Relaxed structures from a DFT study of C2H6 adsorbed on bare CoSi2(111), ending in a Si-Co-Si trilayer

They can include metastable forms and reference structures, such as a clean host or a free molecule. Learned potentials proposed many of the starting structures, and made any amorphous part.

A slab (C2Co27H6Si54), relaxed in r2SCAN+rVV10 with the first 27 atoms held:
89
Lattice="11.2586 0 0 -5.6293 9.7502 0 0 0 29" pbc="T T F"
Si 0 0 5
Si 3.753 0 5
Si 7.506 0 5
Si -1.876 3.25 5
Si 1.876 3.25 5
Si 5.629 3.25 5
Si -3.753 6.5 5
Si 0 6.5 5
Si 3.753 6.5 5
Co 0 2.167 5.766
Co 3.753 2.167 5.766
Co 7.506 2.167 5.766
Co -1.876 5.417 5.766
Co 1.876 5.417 5.766
Co 5.629 5.417 5.766
Co -3.753 8.667 5.766
Co 0 8.667 5.766
Co 3.753 8.667 5.766
Si 1.876 1.083 6.532
Si 5.629 1.083 6.532
Si 9.382 1.083 6.532
Si 0 4.333 6.532
Si 3.753 4.333 6.532
Si 7.506 4.333 6.532
Si -1.876 7.583 6.532
Si 1.876 7.583 6.532
Si 5.629 7.583 6.532
Si 0.005 2.163 8.041
Si 3.757 2.161 8.043
Si 7.512 2.162 8.042
Si -1.869 5.415 8.04
Si 1.879 5.415 8.041
Si 5.635 5.415 8.043
Si -3.747 8.663 8.041
Si 0.005 8.66 8.041
Si 3.758 8.663 8.041
Co 1.881 1.078 8.844
Co 5.635 1.076 8.842
Co 9.388 1.079 8.845
Co 0.004 4.33 8.844
Co 3.756 4.331 8.842
Co 7.514 4.332 8.842
Co -1.871 7.58 8.845
Co 1.881 7.58 8.844
Co 5.635 7.581 8.845
Si -1.871 3.246 9.637
Si 1.879 3.246 9.633
Si 5.634 3.247 9.618
Si -3.748 6.498 9.637
Si 0.005 6.497 9.639
Si 3.757 6.499 9.634
Si -5.625 9.747 9.639
Si -1.873 9.746 9.637
Si 1.882 9.746 9.637
Si 1.885 1.075 11.139
Si 5.64 1.072 11.138
Si 9.393 1.076 11.14
Si 0.01 4.327 11.139
Si 3.76 4.328 11.139
Si 7.52 4.329 11.138
Si -1.866 7.576 11.14
Si 1.886 7.577 11.139
Si 5.64 7.578 11.139
Co -1.867 3.245 11.933
Co 1.884 3.244 11.927
Co 5.639 3.244 11.905
Co -3.743 6.495 11.933
Co 0.009 6.494 11.935
Co 3.761 6.494 11.929
Co -5.621 9.744 11.935
Co -1.867 9.743 11.933
Co 1.885 9.743 11.933
Si 0.006 2.162 12.59
Si 3.758 2.162 12.574
Si 7.511 2.163 12.578
Si -1.87 5.412 12.593
Si 1.882 5.413 12.59
Si 5.636 5.412 12.577
Si -3.748 8.663 12.592
Si 0.006 8.662 12.593
Si 3.759 8.662 12.591
H 3.973 4.172 14.998
H 5.544 2.237 15.467
H 6.398 3.77 15.587
C 5.601 3.17 16.033
C 4.272 3.912 16.017
H 3.471 3.306 16.446
H 4.327 4.842 16.585
H 5.905 2.92 17.052

A slab (C2Co27H6Si54), relaxed in r2SCAN+rVV10 with the first 27 atoms held:
89
Lattice="11.2586 0 0 -5.6293 9.7502 0 0 0 29" pbc="T T F"
Si 0 0 5
Si 3.753 0 5
Si 7.506 0 5
Si -1.876 3.25 5
Si 1.876 3.25 5
Si 5.629 3.25 5
Si -3.753 6.5 5
Si 0 6.5 5
Si 3.753 6.5 5
Co 0 2.167 5.766
Co 3.753 2.167 5.766
Co 7.506 2.167 5.766
Co -1.876 5.417 5.766
Co 1.876 5.417 5.766
Co 5.629 5.417 5.766
Co -3.753 8.667 5.766
Co 0 8.667 5.766
Co 3.753 8.667 5.766
Si 1.876 1.083 6.532
Si 5.629 1.083 6.532
Si 9.382 1.083 6.532
Si 0 4.333 6.532
Si 3.753 4.333 6.532
Si 7.506 4.333 6.532
Si -1.876 7.583 6.532
Si 1.876 7.583 6.532
Si 5.629 7.583 6.532
Si 0.006 2.162 8.043
Si 3.758 2.163 8.041
Si 7.509 2.162 8.042
Si -1.872 5.415 8.043
Si 1.885 5.415 8.041
Si 5.633 5.415 8.04
Si -3.748 8.663 8.041
Si 0.006 8.663 8.041
Si 3.758 8.66 8.041
Co 1.882 1.079 8.844
Co 5.633 1.079 8.845
Co 9.387 1.077 8.842
Co 0.007 4.332 8.843
Co 3.759 4.33 8.844
Co 7.508 4.332 8.842
Co -1.871 7.581 8.845
Co 1.882 7.58 8.845
Co 5.634 7.58 8.845
Si -1.873 3.247 9.619
Si 1.883 3.246 9.633
Si 5.633 3.246 9.636
Si -3.749 6.498 9.637
Si 0.005 6.499 9.636
Si 3.758 6.497 9.639
Si -5.624 9.746 9.636
Si -1.872 9.746 9.638
Si 1.88 9.746 9.637
Si 1.888 1.075 11.139
Si 5.639 1.076 11.14
Si 9.392 1.073 11.138
Si 0.013 4.329 11.139
Si 3.764 4.327 11.139
Si 7.513 4.329 11.138
Si -1.866 7.577 11.14
Si 1.887 7.577 11.14
Si 5.639 7.576 11.139
Co -1.868 3.244 11.906
Co 1.886 3.245 11.928
Co 5.638 3.245 11.932
Co -3.745 6.495 11.933
Co 0.01 6.494 11.931
Co 3.762 6.494 11.935
Co -5.621 9.743 11.933
Co -1.867 9.744 11.935
Co 1.885 9.743 11.934
Si 0.007 2.162 12.573
Si 3.758 2.162 12.59
Si 7.512 2.163 12.579
Si -1.871 5.412 12.58
Si 1.883 5.412 12.592
Si 5.635 5.412 12.592
Si -3.747 8.663 12.592
Si 0.006 8.662 12.591
Si 3.759 8.662 12.593
H -0.278 4.112 15.049
H 9.551 2.047 15.421
H 8.598 3.511 15.637
C 9.439 2.941 16.04
C -0.544 3.772 16.054
H 0.302 3.199 16.438
H -0.654 4.66 16.679
H 9.167 2.614 17.045

A slab (C2Co27H6Si54), relaxed in r2SCAN+rVV10 with the first 27 atoms held:
89
Lattice="11.2586 0 0 -5.6293 9.7502 0 0 0 29" pbc="T T F"
Si 0 0 5
Si 3.753 0 5
Si 7.506 0 5
Si -1.876 3.25 5
Si 1.876 3.25 5
Si 5.629 3.25 5
Si -3.753 6.5 5
Si 0 6.5 5
Si 3.753 6.5 5
Co 0 2.167 5.766
Co 3.753 2.167 5.766
Co 7.506 2.167 5.766
Co -1.876 5.417 5.766
Co 1.876 5.417 5.766
Co 5.629 5.417 5.766
Co -3.753 8.667 5.766
Co 0 8.667 5.766
Co 3.753 8.667 5.766
Si 1.876 1.083 6.532
Si 5.629 1.083 6.532
Si 9.382 1.083 6.532
Si 0 4.333 6.532
Si 3.753 4.333 6.532
Si 7.506 4.333 6.532
Si -1.876 7.583 6.532
Si 1.876 7.583 6.532
Si 5.629 7.583 6.532
Si 0.005 2.165 8.042
Si 3.76 2.165 8.041
Si 7.509 2.165 8.04
Si -1.871 5.412 8.041
Si 1.882 5.413 8.041
Si 5.634 5.41 8.041
Si -3.746 8.663 8.043
Si 0.006 8.664 8.041
Si 3.756 8.664 8.043
Co 1.883 1.082 8.842
Co 5.635 1.081 8.844
Co 9.385 1.082 8.842
Co 0.005 4.331 8.845
Co 3.758 4.33 8.845
Co 7.511 4.33 8.844
Co -1.87 7.579 8.843
Co 1.881 7.58 8.845
Co 5.634 7.578 8.842
Si -1.872 3.248 9.637
Si 1.881 3.248 9.638
Si 5.634 3.247 9.639
Si -3.747 6.497 9.634
Si 0.005 6.497 9.638
Si 3.756 6.496 9.635
Si -5.625 9.748 9.622
Si -1.871 9.747 9.633
Si 1.881 9.747 9.637
Si 1.889 1.08 11.138
Si 5.641 1.078 11.139
Si 9.39 1.079 11.137
Si 0.011 4.328 11.14
Si 3.763 4.327 11.14
Si 7.515 4.327 11.14
Si -1.864 7.576 11.138
Si 1.886 7.577 11.14
Si 5.638 7.575 11.139
Co -1.869 3.246 11.933
Co 1.886 3.245 11.935
Co 5.638 3.245 11.935
Co -3.744 6.495 11.929
Co 0.009 6.495 11.935
Co 3.762 6.495 11.931
Co -5.621 9.745 11.911
Co -1.866 9.746 11.928
Co 1.885 9.745 11.933
Si 0.005 2.162 12.583
Si 3.759 2.162 12.592
Si 7.512 2.163 12.592
Si -1.871 5.415 12.591
Si 1.883 5.414 12.591
Si 5.635 5.414 12.591
Si -3.746 8.664 12.57
Si 0.005 8.663 12.59
Si 3.76 8.665 12.582
H 5.75 7.778 15.041
H 1.128 0.343 15.338
C 5.725 8.3 16.002
H -3.431 8.853 15.988
H 4.745 8.773 16.092
C -4.411 9.322 16.108
H 5.801 7.542 16.784
H 1.21 0.075 17.077

A slab (C2Co27H6Si54), relaxed in r2SCAN+rVV10 with the first 27 atoms held:
89
Lattice="11.2586 0 0 -5.6293 9.7502 0 0 0 29" pbc="T T F"
Si 0 0 5
Si 3.753 0 5
Si 7.506 0 5
Si -1.876 3.25 5
Si 1.876 3.25 5
Si 5.629 3.25 5
Si -3.753 6.5 5
Si 0 6.5 5
Si 3.753 6.5 5
Co 0 2.167 5.766
Co 3.753 2.167 5.766
Co 7.506 2.167 5.766
Co -1.876 5.417 5.766
Co 1.876 5.417 5.766
Co 5.629 5.417 5.766
Co -3.753 8.667 5.766
Co 0 8.667 5.766
Co 3.753 8.667 5.766
Si 1.876 1.083 6.532
Si 5.629 1.083 6.532
Si 9.382 1.083 6.532
Si 0 4.333 6.532
Si 3.753 4.333 6.532
Si 7.506 4.333 6.532
Si -1.876 7.583 6.532
Si 1.876 7.583 6.532
Si 5.629 7.583 6.532
Si 0.006 2.164 8.04
Si 3.756 2.164 8.041
Si 7.512 2.164 8.041
Si -1.872 5.412 8.041
Si 1.882 5.411 8.042
Si 5.635 5.413 8.041
Si -3.748 8.664 8.041
Si 0.004 8.663 8.044
Si 3.76 8.664 8.042
Co 1.88 1.081 8.844
Co 5.633 1.081 8.842
Co 9.389 1.081 8.843
Co 0.005 4.329 8.844
Co 3.758 4.329 8.845
Co 7.511 4.33 8.845
Co -1.873 7.579 8.843
Co 1.882 7.579 8.842
Co 5.635 7.58 8.845
Si -1.872 3.247 9.638
Si 1.881 3.247 9.637
Si 5.634 3.248 9.638
Si -3.749 6.496 9.638
Si 0.004 6.496 9.632
Si 3.759 6.496 9.634
Si -5.625 9.747 9.637
Si -1.873 9.747 9.631
Si 1.881 9.747 9.627
Si 1.885 1.077 11.139
Si 5.639 1.079 11.138
Si 9.394 1.078 11.139
Si 0.01 4.326 11.139
Si 3.764 4.326 11.14
Si 7.516 4.327 11.141
Si -1.869 7.575 11.137
Si 1.889 7.575 11.139
Si 5.64 7.576 11.14
Co -1.868 3.244 11.934
Co 1.885 3.244 11.933
Co 5.638 3.244 11.935
Co -3.744 6.494 11.934
Co 0.009 6.494 11.926
Co 3.762 6.494 11.929
Co -5.62 9.744 11.933
Co -1.869 9.745 11.925
Co 1.885 9.744 11.919
Si 0.006 2.163 12.592
Si 3.759 2.161 12.59
Si 7.512 2.16 12.588
Si -1.869 5.414 12.591
Si 1.882 5.413 12.588
Si 5.634 5.413 12.591
Si -3.746 8.663 12.589
Si 0.004 8.663 12.569
Si 3.757 8.663 12.586
H 1.821 7.629 14.99
H 6.21 0.032 15.501
H -0.451 8.384 15.797
C 1.672 7.975 16.017
C 0.461 8.89 16.122
H 2.587 8.486 16.323
H 1.559 7.09 16.644
H 0.302 9.226 17.149

A slab (C2Co27H6Si54), relaxed in rev-vdW-DF2 with the first 27 atoms held:
89
Lattice="11.3464 0 0 -5.6732 9.8263 0 0 0 29.2262" pbc="T T F"
Si 0 0 5.039
Si 3.782 0 5.039
Si 7.564 0 5.039
Si -1.891 3.275 5.039
Si 1.891 3.275 5.039
Si 5.673 3.275 5.039
Si -3.782 6.551 5.039
Si 0 6.551 5.039
Si 3.782 6.551 5.039
Co 0 2.184 5.811
Co 3.782 2.184 5.811
Co 7.565 2.184 5.811
Co -1.891 5.459 5.811
Co 1.891 5.459 5.811
Co 5.673 5.459 5.811
Co -3.782 8.735 5.811
Co 0 8.735 5.811
Co 3.782 8.735 5.811
Si 1.891 1.091 6.583
Si 5.673 1.091 6.583
Si 9.455 1.091 6.583
Si 0 4.367 6.583
Si 3.782 4.367 6.583
Si 7.564 4.367 6.583
Si -1.891 7.642 6.583
Si 1.891 7.642 6.583
Si 5.673 7.642 6.583
Si 0.003 2.181 8.102
Si 3.785 2.18 8.104
Si 7.569 2.181 8.103
Si -1.886 5.458 8.101
Si 1.892 5.458 8.103
Si 5.678 5.458 8.104
Si -3.778 8.731 8.102
Si 0.003 8.73 8.102
Si 3.786 8.732 8.102
Co 1.894 1.088 8.916
Co 5.678 1.087 8.915
Co 9.46 1.089 8.918
Co 0.003 4.365 8.917
Co 3.784 4.366 8.914
Co 7.571 4.366 8.915
Co -1.887 7.64 8.917
Co 1.894 7.641 8.917
Co 5.678 7.641 8.917
Si -1.887 3.272 9.728
Si 1.894 3.272 9.723
Si 5.678 3.273 9.714
Si -3.778 6.549 9.727
Si 0.004 6.548 9.728
Si 3.786 6.55 9.723
Si -5.67 9.824 9.728
Si -1.888 9.823 9.725
Si 1.896 9.823 9.728
Si 1.898 1.085 11.231
Si 5.682 1.084 11.231
Si 9.464 1.086 11.234
Si 0.008 4.362 11.232
Si 3.789 4.364 11.231
Si 7.575 4.363 11.231
Si -1.882 7.637 11.232
Si 1.899 7.638 11.232
Si 5.682 7.638 11.233
Co -1.884 3.271 12.041
Co 1.898 3.271 12.034
Co 5.681 3.272 12.02
Co -3.774 6.547 12.04
Co 0.007 6.547 12.04
Co 3.788 6.547 12.035
Co -5.666 9.822 12.042
Co -1.884 9.82 12.038
Co 1.898 9.822 12.041
Si 0.005 2.181 12.73
Si 3.786 2.18 12.714
Si 7.566 2.182 12.724
Si -1.887 5.456 12.731
Si 1.894 5.457 12.727
Si 5.678 5.456 12.72
Si -3.779 8.732 12.73
Si 0.004 8.732 12.731
Si 3.786 8.731 12.73
H 3.856 4.328 15.09
H 4.807 2.059 15.76
H 6.075 3.297 15.776
C 4.071 4.081 16.142
C 5.132 2.989 16.253
H 3.122 3.771 16.604
H 4.395 5.01 16.634
H 5.351 2.747 17.303

A slab (C2Co27H6Si54), relaxed in vdW-DF2 with the first 27 atoms held:
89
Lattice="11.6053 0 0 -5.8027 10.0505 0 0 0 29.8932" pbc="T T F"
Si 0 0 5.154
Si 3.869 0 5.154
Si 7.737 0 5.154
Si -1.934 3.35 5.154
Si 1.934 3.35 5.154
Si 5.802 3.35 5.154
Si -3.869 6.7 5.154
Si 0 6.7 5.154
Si 3.869 6.7 5.154
Co 0 2.234 5.944
Co 3.869 2.234 5.944
Co 7.737 2.234 5.944
Co -1.934 5.584 5.944
Co 1.934 5.584 5.944
Co 5.802 5.584 5.944
Co -3.869 8.934 5.944
Co 0 8.934 5.944
Co 3.869 8.934 5.944
Si 1.934 1.116 6.733
Si 5.802 1.116 6.733
Si 9.671 1.116 6.733
Si 0 4.466 6.733
Si 3.869 4.466 6.733
Si 7.737 4.466 6.733
Si -1.934 7.817 6.733
Si 1.934 7.817 6.733
Si 5.802 7.817 6.733
Si 0.005 2.23 8.281
Si 3.873 2.229 8.282
Si 7.742 2.23 8.282
Si -1.927 5.581 8.28
Si 1.937 5.582 8.281
Si 5.809 5.581 8.282
Si -3.862 8.93 8.281
Si 0.005 8.928 8.28
Si 3.873 8.93 8.281
Co 1.939 1.113 9.126
Co 5.808 1.11 9.123
Co 9.676 1.113 9.126
Co 0.004 4.464 9.126
Co 3.871 4.465 9.123
Co 7.745 4.465 9.123
Co -1.929 7.814 9.125
Co 1.939 7.814 9.126
Co 5.808 7.815 9.126
Si -1.929 3.347 9.97
Si 1.938 3.347 9.967
Si 5.808 3.347 9.954
Si -3.863 6.698 9.968
Si 0.005 6.697 9.97
Si 3.873 6.698 9.967
Si -5.798 10.047 9.97
Si -1.93 10.046 9.968
Si 1.939 10.047 9.97
Si 1.945 1.109 11.502
Si 5.814 1.107 11.5
Si 9.682 1.11 11.502
Si 0.011 4.46 11.501
Si 3.878 4.461 11.499
Si 7.751 4.461 11.5
Si -1.922 7.809 11.5
Si 1.945 7.81 11.501
Si 5.814 7.811 11.502
Co -1.924 3.345 12.327
Co 1.943 3.345 12.322
Co 5.812 3.344 12.304
Co -3.857 6.695 12.325
Co 0.01 6.694 12.327
Co 3.877 6.694 12.323
Co -5.793 10.044 12.327
Co -1.924 10.042 12.325
Co 1.944 10.044 12.327
Si 3.874 2.228 13.044
Si 7.741 2.231 13.049
Si 5.809 5.581 13.044
Si 0.006 2.23 13.056
Si -1.93 5.58 13.057
Si 1.939 5.58 13.056
Si -3.865 8.931 13.056
Si 0.005 8.931 13.057
Si 3.874 8.93 13.056
H 4.045 4.355 15.633
H 5.623 2.437 16.183
H 6.505 3.964 16.158
C 5.719 3.408 16.677
C 4.385 4.178 16.657
H 4.482 5.15 17.145
H 3.599 3.621 17.173
H 6.056 3.23 17.701
